Relaxed structures from a DFT study of an adlayer of CN on Sc/Si-terminated ScSi(010) (axes c < a < b)

They can include metastable forms and reference structures, such as a clean host or a free molecule. Learned potentials proposed many of the starting structures, and made any amorphous part.

A slab (C11N11Sc32Si32), relaxed in rev-vdW-DF2 with the first 32 atoms held:
86
Lattice="10.8048 0 0 -0.896 10.7675 0 0 0 25" pbc="T T F"
Sc 0.619 0.673 6
Sc 6.022 0.673 6
Sc 3.096 3.365 6
Sc 8.499 3.365 6
Sc 0.171 6.057 6
Sc 5.574 6.057 6
Sc 2.648 8.749 6
Sc 8.051 8.749 6
Si 3.321 0.673 6.562
Si 8.723 0.673 6.562
Si 0.395 3.365 6.562
Si 5.798 3.365 6.562
Si 2.873 6.057 6.562
Si 8.275 6.057 6.562
Si -0.053 8.749 6.562
Si 5.35 8.749 6.562
Si 4.559 2.019 8.182
Si 9.961 2.019 8.182
Si 1.634 4.711 8.182
Si 7.036 4.711 8.182
Si 4.111 7.403 8.182
Si 9.514 7.403 8.182
Si 1.186 10.095 8.182
Si 6.588 10.095 8.182
Sc 1.858 2.019 8.744
Sc 7.26 2.019 8.744
Sc 4.335 4.711 8.744
Sc 9.738 4.711 8.744
Sc 1.41 7.403 8.744
Sc 6.812 7.403 8.744
Sc 3.887 10.095 8.744
Sc 9.289 10.095 8.744
Sc 7.027 4.726 10.931
Sc 6.559 10.075 10.948
Sc 4.544 1.908 10.975
Sc 9.962 2.063 10.954
Sc 1.664 4.748 11.035
Sc 4.126 7.351 10.969
Sc 9.529 7.452 10.957
Sc 1.141 10.116 11.016
Si 7.28 2.012 11.433
Si 4.384 4.57 11.357
Si 6.853 7.36 11.45
Si 9.763 4.778 11.519
Si 1.399 7.436 11.454
Si 9.246 10.117 11.48
Si 1.847 2.038 11.58
Si 3.856 10.011 11.607
Si 8.449 3.443 12.944
Si 0.476 0.74 13.044
Si 6.059 0.698 12.963
Si 3.173 3.43 13.037
Si 5.608 5.867 13.043
Si 7.948 8.774 12.982
Si 0.215 6.15 13.085
C 4.161 6.986 13.159
Si 2.379 8.833 13.244
Sc 8.265 6.091 13.947
Sc 5.891 3.206 13.991
Sc 0.194 3.405 14.039
N 3.385 7.583 14.116
Sc 5.279 8.796 14.056
Sc 8.576 1.002 14.244
Sc -0.347 8.898 14.288
Sc 2.905 0.948 14.463
Sc 2.684 5.805 15.156
C 6.776 7.152 15.271
C 4.234 10.401 15.263
C 2.146 2.839 15.432
C 9.827 4.797 15.376
N 7.217 2.122 15.524
N 10.057 2.08 15.532
C 4.959 4.482 15.576
C 8.261 10.014 15.599
N 4.63 0.61 15.701
C 0.804 7.597 15.717
N 1.746 3.894 15.82
N 5.991 7.82 15.849
C 0.631 10.245 15.773
N 9.063 5.528 15.91
N 9.007 9.174 15.952
N 4.353 5.211 16.283
C 6.76 2.731 16.445
N 1.502 6.982 16.443
N 2.013 0.273 16.492
C 10.048 1.776 16.686

A slab (C11N11Sc32Si32), relaxed in rev-vdW-DF2 with the first 32 atoms held:
86
Lattice="10.8048 0 0 -0.896 10.7675 0 0 0 25" pbc="T T F"
Sc 0.619 0.673 6
Sc 6.022 0.673 6
Sc 3.096 3.365 6
Sc 8.499 3.365 6
Sc 0.171 6.057 6
Sc 5.574 6.057 6
Sc 2.648 8.749 6
Sc 8.051 8.749 6
Si 3.321 0.673 6.562
Si 8.723 0.673 6.562
Si 0.395 3.365 6.562
Si 5.798 3.365 6.562
Si 2.873 6.057 6.562
Si 8.275 6.057 6.562
Si -0.053 8.749 6.562
Si 5.35 8.749 6.562
Si 4.559 2.019 8.182
Si 9.961 2.019 8.182
Si 1.634 4.711 8.182
Si 7.036 4.711 8.182
Si 4.111 7.403 8.182
Si 9.514 7.403 8.182
Si 1.186 10.095 8.182
Si 6.588 10.095 8.182
Sc 1.858 2.019 8.744
Sc 7.26 2.019 8.744
Sc 4.335 4.711 8.744
Sc 9.738 4.711 8.744
Sc 1.41 7.403 8.744
Sc 6.812 7.403 8.744
Sc 3.887 10.095 8.744
Sc 9.289 10.095 8.744
Sc 4.553 1.919 10.977
Sc 9.956 2.041 10.97
Sc 1.648 4.742 11.029
Sc 7.03 4.725 10.952
Sc 4.113 7.363 10.96
Sc 9.53 7.427 10.96
Sc 1.16 10.107 11.001
Sc 6.567 10.096 10.959
Si 4.383 4.575 11.349
Si 7.272 2.017 11.442
Si 6.856 7.393 11.411
Si 1.392 7.431 11.471
Si 9.262 10.1 11.477
Si 1.85 2.03 11.558
Si 9.74 4.741 11.552
Si 3.879 10.032 11.596
Si 0.524 0.697 13.028
Si 6.059 0.724 13.006
Si 3.165 3.423 13.012
Si 8.431 3.385 13.018
Si 5.63 5.951 12.964
Si 7.971 8.758 12.984
Si 0.195 6.115 13.084
C 4.134 6.966 13.164
Si 2.424 8.87 13.214
Sc 0.214 3.349 14.043
Sc 5.811 3.332 13.999
Sc 8.252 6.081 14.004
Sc 5.295 8.79 14.038
N 3.425 7.648 14.117
Sc -0.251 8.83 14.231
Sc 8.723 0.826 14.298
Sc 2.963 0.908 14.438
Sc 2.67 5.761 14.843
C 6.801 7.21 15.313
C 4.199 10.32 15.264
C 2.22 2.819 15.414
C 9.853 4.745 15.385
C 6.849 2.019 15.472
N 10.147 2.006 15.536
C 8.55 9.847 15.536
C 4.59 4.951 15.731
C 0.906 7.524 15.654
C 0.691 10.195 15.72
N 4.581 0.483 15.778
N 1.824 3.881 15.783
N 5.659 4.485 15.879
N 9.089 5.472 15.921
N 5.998 7.876 15.869
N 9.144 8.938 15.995
N 7.505 1.261 16.093
N 1.62 6.877 16.333
N 1.993 0.242 16.467
C 10.244 1.859 16.719

A slab (C12N12Sc32Si32), relaxed in rev-vdW-DF2 with the first 32 atoms held:
88
Lattice="10.8048 0 0 -0.896 10.7675 0 0 0 25" pbc="T T F"
Sc 0.619 0.673 6
Sc 6.022 0.673 6
Sc 3.096 3.365 6
Sc 8.499 3.365 6
Sc 0.171 6.057 6
Sc 5.574 6.057 6
Sc 2.648 8.749 6
Sc 8.051 8.749 6
Si 3.321 0.673 6.562
Si 8.723 0.673 6.562
Si 0.395 3.365 6.562
Si 5.798 3.365 6.562
Si 2.873 6.057 6.562
Si 8.275 6.057 6.562
Si -0.053 8.749 6.562
Si 5.35 8.749 6.562
Si 4.559 2.019 8.182
Si 9.961 2.019 8.182
Si 1.634 4.711 8.182
Si 7.036 4.711 8.182
Si 4.111 7.403 8.182
Si 9.514 7.403 8.182
Si 1.186 10.095 8.182
Si 6.588 10.095 8.182
Sc 1.858 2.019 8.744
Sc 7.26 2.019 8.744
Sc 4.335 4.711 8.744
Sc 9.738 4.711 8.744
Sc 1.41 7.403 8.744
Sc 6.812 7.403 8.744
Sc 3.887 10.095 8.744
Sc 9.289 10.095 8.744
Sc 4.521 2.017 11.011
Sc 9.995 1.995 10.98
Sc 1.596 4.709 11.011
Sc 7.07 4.688 10.981
Sc 4.145 7.379 10.981
Sc 9.475 7.401 11.011
Sc 1.219 10.071 10.981
Sc 6.55 10.093 11.011
Si 7.216 1.994 11.346
Si 4.292 4.685 11.347
Si 1.366 7.377 11.346
Si 9.245 10.069 11.346
Si 1.851 2.037 11.552
Si 9.731 4.729 11.552
Si 6.805 7.421 11.552
Si 3.88 10.112 11.552
Si 0.659 0.4 12.945
Si 8.54 3.092 12.945
Si 5.613 5.785 12.946
Si 2.689 8.475 12.945
Si 6.056 0.859 13.05
Si 0.206 6.243 13.05
Si 8.085 8.936 13.05
Si 3.131 3.551 13.05
Sc 3.411 1.24 14.525
C 0.3 1.643 14.506
Sc 0.486 3.932 14.524
C 8.18 4.334 14.506
Sc 8.363 6.624 14.522
C 5.252 7.027 14.507
Sc 5.441 9.318 14.526
C 2.329 9.718 14.505
Sc 9.104 0.726 14.604
Sc 6.179 3.417 14.604
Sc 3.252 6.11 14.605
Sc 0.329 8.801 14.604
N 1.451 2.01 14.814
N 9.331 4.702 14.813
N 6.404 7.395 14.816
N 3.48 10.086 14.813
C 8.072 2.163 15.971
C 4.767 2.342 16.035
C 5.144 4.853 15.969
C 1.839 5.035 16.036
C 2.221 7.547 15.971
C 9.721 7.725 16.034
C -0.706 10.238 15.969
C 6.795 10.42 16.036
N 10.246 0.181 16.535
N 7.322 2.874 16.535
N 4.394 5.563 16.534
N 1.471 8.258 16.536
N 3.939 1.748 16.626
N 1.013 4.44 16.627
N 8.892 7.131 16.623
N 5.967 9.827 16.627

A slab (C12N12Sc32Si32), relaxed in rev-vdW-DF2 with the first 32 atoms held:
88
Lattice="10.8048 0 0 -0.896 10.7675 0 0 0 25" pbc="T T F"
Sc 0.619 0.673 6
Sc 6.022 0.673 6
Sc 3.096 3.365 6
Sc 8.499 3.365 6
Sc 0.171 6.057 6
Sc 5.574 6.057 6
Sc 2.648 8.749 6
Sc 8.051 8.749 6
Si 3.321 0.673 6.562
Si 8.723 0.673 6.562
Si 0.395 3.365 6.562
Si 5.798 3.365 6.562
Si 2.873 6.057 6.562
Si 8.275 6.057 6.562
Si -0.053 8.749 6.562
Si 5.35 8.749 6.562
Si 4.559 2.019 8.182
Si 9.961 2.019 8.182
Si 1.634 4.711 8.182
Si 7.036 4.711 8.182
Si 4.111 7.403 8.182
Si 9.514 7.403 8.182
Si 1.186 10.095 8.182
Si 6.588 10.095 8.182
Sc 1.858 2.019 8.744
Sc 7.26 2.019 8.744
Sc 4.335 4.711 8.744
Sc 9.738 4.711 8.744
Sc 1.41 7.403 8.744
Sc 6.812 7.403 8.744
Sc 3.887 10.095 8.744
Sc 9.289 10.095 8.744
Sc 4.524 2.021 11.011
Sc 9.998 2 10.982
Sc 1.598 4.714 11.012
Sc 7.072 4.691 10.982
Sc 4.146 7.383 10.982
Sc 9.477 7.406 11.012
Sc 1.221 10.076 10.982
Sc 6.552 10.097 11.011
Si 7.22 1.998 11.346
Si 4.294 4.69 11.346
Si 1.368 7.382 11.346
Si 9.248 10.074 11.346
Si 1.854 2.041 11.55
Si 9.733 4.733 11.549
Si 3.882 10.116 11.549
Si 6.807 7.424 11.55
Si 0.664 0.407 12.946
Si 8.543 3.098 12.946
Si 5.617 5.789 12.946
Si 2.693 8.481 12.946
Si 6.058 0.865 13.049
Si 0.207 6.25 13.05
Si 8.086 8.941 13.05
Si 3.133 3.559 13.051
Sc 3.421 1.252 14.531
C 0.308 1.653 14.506
Sc 0.495 3.944 14.529
C 8.186 4.344 14.505
Sc 8.375 6.636 14.53
C 5.261 7.035 14.507
Sc 5.451 9.328 14.532
C 2.337 9.728 14.504
Sc 9.114 0.737 14.609
Sc 6.189 3.427 14.608
Sc 3.263 6.12 14.61
Sc 0.339 8.811 14.609
N 1.459 2.021 14.812
N 9.338 4.712 14.81
N 6.413 7.403 14.813
N 3.488 10.096 14.81
C 8.082 2.175 15.976
C 4.78 2.352 16.041
C 5.155 4.863 15.975
C 1.851 5.046 16.041
C 2.231 7.558 15.977
C 9.734 7.736 16.041
C -0.695 10.249 15.974
C 6.807 10.431 16.042
N 10.257 0.19 16.543
N 7.333 2.883 16.544
N 4.406 5.572 16.543
N 1.482 8.268 16.543
N 3.951 1.758 16.63
N 1.02 4.454 16.629
N 8.903 7.144 16.629
N 5.977 9.839 16.63
